Relaxed point defects in Sc5Co2 (C2/c)

Each is one defect in a periodic cell, named by the atoms that it adds and removes. Nearby atoms may have rearranged, and its site needn't be the most stable one. Unless it was free, the lattice is the bulk crystal's, which may come from another functional.

One interstitial N atom (Co4NSc10), relaxed in r2SCAN with the lattice free:
15
Lattice="-0.1387 5.9381 -0.0403 -0.5626 -5.9666 6.366 8.3475 14.7301 -12.713" pbc="T T T"
Sc 6.549 11.026 -9.004
Sc 7.794 14.264 -7.994
Co 6.286 10.084 -6.702
Sc 6.329 12.462 -5.824
Sc 4.439 9.272 -5.073
Sc 3.548 6.2 -4.316
Co 5.872 7.486 -3.622
N 3.89 4.381 -3.168
Co 1.769 7.213 -2.754
Sc 4.093 8.499 -2.061
Sc 3.202 5.428 -1.303
Sc 1.312 2.237 -0.553
Co 1.354 4.615 0.326
Sc -0.154 0.435 1.618
Sc 1.091 3.674 2.627
